Relaxed crystal structures

ScTi2W (Fm-3m), relaxed in r2SCAN:
{"group": "Fm-3m", "cell": {"a": 6.579}, "sites": [["Ti", "8c", 0.25, 0.25, 0.25], ["W", "4a", 0, 0, 0], ["Sc", "4b", 0.5, 0.5, 0.5]]}

ScTi2W (Fm-3m), relaxed in PBEsol:
{"group": "Fm-3m", "cell": {"a": 6.486}, "sites": [["Ti", "8c", 0.25, 0.25, 0.25], ["W", "4a", 0, 0, 0], ["Sc", "4b", 0.5, 0.5, 0.5]]}
